Relaxed surfaces of BiVO4 (I41/amd)

Miller indices refer to the conventional cell with roughly a = 7.3 Å, c = 6.4 Å. A slab's termination, or an adsorbate's site, needn't be the most stable one. Unless it was free, the lattice is the bulk crystal's, which may come from another functional.

A (100) slab (6 Bi, 24 O and 6 V atoms), relaxed in r2SCAN+rVV10:
36
Lattice="6.4339 0 0 0 7.2712 0 0 0 24.4732" pbc="T T F"
O 0.238 1.818 7.333
O 6.196 5.453 7.333
V 5.628 1.818 8.614
V 0.806 5.453 8.614
O 4.549 0.479 8.651
Bi 2.282 1.818 8.694
O 4.549 3.157 8.651
O 1.885 4.114 8.651
Bi 4.152 5.453 8.694
O 1.885 6.793 8.651
O 0.38 1.818 9.936
O 6.054 5.453 9.936
O 2.926 1.818 10.905
O 3.507 5.453 10.905
O 5.101 0.504 12.237
Bi 0.781 1.818 12.237
V 4.01 1.818 12.237
O 5.101 3.131 12.237
O 1.333 4.14 12.237
V 2.424 5.453 12.237
Bi 5.652 5.453 12.237
O 1.333 6.767 12.237
O 2.926 1.818 13.568
O 3.507 5.453 13.568
O 0.38 1.818 14.538
O 6.054 5.453 14.538
O 4.549 0.479 15.823
Bi 2.282 1.818 15.779
O 4.549 3.157 15.823
O 1.885 4.114 15.823
Bi 4.152 5.453 15.779
O 1.885 6.793 15.823
V 5.628 1.818 15.86
V 0.806 5.453 15.86
O 0.238 1.818 17.14
O 6.196 5.453 17.14

A (101) slab (6 Bi, 24 O and 6 V atoms), relaxed in r2SCAN+rVV10:
36
Lattice="6.065 0 0 -1.7063 5.82 0 0 0 27.8107" pbc="T T F"
Bi 1.542 1.116 7.574
O 3.183 2.687 7.748
O -1.21 4.92 7.748
O 1.745 5.506 8.035
O -0.124 2.364 8.372
V 4.538 3.415 8.438
O 1.827 0.903 9.694
V 1.546 5.656 9.671
O 4.372 3.539 10.166
O 4.618 0.464 10.5
O 1.327 4.168 10.5
Bi 0.124 2.178 10.921
Bi 3.225 4.398 12.078
O 0.533 0.222 12.485
O 2.116 2.336 12.485
O 5.138 2.965 12.816
O 1.56 5.645 13.227
V 1.9 0.848 13.292
V 4.925 3.125 14.518
O 3.558 4.148 14.584
O 1.687 1.007 14.994
O 4.709 1.637 15.325
O 0.227 3.751 15.325
Bi 1.894 5.395 15.732
Bi 0.636 1.794 16.889
O 2.207 3.509 17.311
O 3.792 5.625 17.311
O 2.453 0.434 17.645
O 4.998 3.07 18.116
V 3.573 4.137 18.139
V 2.287 0.558 19.372
O 0.884 1.609 19.439
O 3.374 4.287 19.776
O 3.642 1.286 20.062
O 0.264 4.873 20.062
Bi -0.782 2.857 20.236

A (301) slab (10 Bi, 40 O and 10 V atoms), relaxed in r2SCAN+rVV10:
60
Lattice="7.2712 0 0 -3.6356 10.3129 0 0 0 26.3054" pbc="T T F"
O 1.818 5.318 7.338
O 5.453 4.902 7.544
Bi 1.818 7.62 7.949
O -0.397 7.269 8.04
O 4.033 7.269 8.04
V -1.818 6.386 8.325
V 1.818 4.795 8.911
O 0.493 3.785 9.323
O 3.143 3.785 9.323
Bi 5.453 3.555 9.475
O -1.818 9.615 9.575
O 1.818 6.365 9.737
O 1.818 9.112 9.685
O -1.818 5.703 10
O 4.12 1.281 10.221
O 6.787 1.281 10.221
Bi 1.818 1.782 10.208
V 5.453 0.294 10.561
V -1.818 9.12 11.134
O -0.494 8.072 11.554
O 4.129 8.072 11.554
O 5.453 3.649 11.792
Bi 1.818 7.639 11.779
O 1.818 0.352 11.969
O 1.818 3.103 11.99
Bi -1.818 6.17 12.246
O 1.818 10.025 12.191
O 0.505 5.597 12.508
O 3.13 5.597 12.508
V 1.818 4.586 12.884
V 5.453 3.104 13.421
O -0.505 2.093 13.797
O 4.141 2.093 13.797
Bi 1.818 1.52 14.06
O 1.818 7.978 14.115
O 5.453 4.587 14.316
O -1.818 7.338 14.337
Bi 5.453 0.051 14.526
O 1.818 4.041 14.514
O -3.142 9.931 14.752
O -0.494 9.931 14.752
V -1.818 8.883 15.171
V 1.818 7.396 15.744
Bi -1.818 5.908 16.098
O 0.484 6.409 16.084
O 3.152 6.409 16.084
O 1.818 1.987 16.305
O 5.453 1.325 16.569
O 1.818 8.89 16.621
O -1.818 8.388 16.73
Bi 1.818 4.135 16.83
O -0.493 3.905 16.983
O 4.128 3.905 16.983
V 5.453 2.895 17.395
V 1.818 1.304 17.981
O 0.397 0.421 18.266
O 3.238 0.421 18.266
Bi 5.453 0.07 18.356
O 1.818 2.788 18.762
O 5.453 2.372 18.968

A (310) slab (10 Bi, 40 O and 10 V atoms), relaxed in r2SCAN+rVV10:
60
Lattice="6.4339 0 0 -3.2169 11.4968 0 0 0 27.4136" pbc="T T F"
O 3.51 7.06 7.342
O 1.389 8.686 8.064
O 3.027 3.692 8.513
V 2.443 7.505 8.524
Bi -0.785 7.406 8.697
O 1.252 6.252 9.035
O -1.28 5.377 9.377
O 3.439 0.245 9.51
V 4.028 4.088 9.743
Bi 0.923 4.151 9.837
O 3.644 7.993 9.778
O 5.085 2.815 10.215
O 1.3 1.854 10.427
V 2.406 0.573 10.744
O -0.291 8.159 10.722
Bi 5.527 0.675 10.854
O 2.85 4.511 10.977
O -1.895 10.771 11.112
O 1.921 9.858 11.559
O 0.31 4.795 11.908
Bi -2.41 8.724 11.863
O 3.58 0.936 12.021
V 0.828 8.603 11.98
O 1.898 7.338 12.396
O 4.563 6.407 12.793
O -0.323 1.28 12.943
V -0.775 5.181 13.196
Bi 2.467 5.258 13.2
O -0.219 9.042 13.216
O 4.596 3.925 13.597
O 1.838 2.973 13.817
Bi 3.966 1.64 14.214
V 0.775 1.718 14.218
O 3.436 9.353 14.198
O 0.323 5.618 14.471
O 1.871 0.491 14.621
O 1.319 11.057 15.017
O 2.854 5.962 15.393
V 2.389 9.792 15.434
O -0.31 2.103 15.506
Bi -0.807 9.671 15.55
O 1.296 8.537 15.854
O -1.322 7.624 16.302
O 3.584 2.387 16.437
Bi 0.907 6.224 16.559
V 4.028 6.325 16.669
O 3.508 10.236 16.692
O -1.3 5.044 16.986
O 1.349 4.083 17.198
Bi 5.511 2.747 17.576
O -0.427 10.402 17.635
V 2.406 2.81 17.671
O 2.995 6.653 17.903
O 1.28 1.521 18.037
O 5.182 0.646 18.379
Bi -2.432 10.989 18.717
O 3.407 3.206 18.9
V 0.774 10.89 18.89
O 1.827 9.709 19.349
O -0.293 11.335 20.072
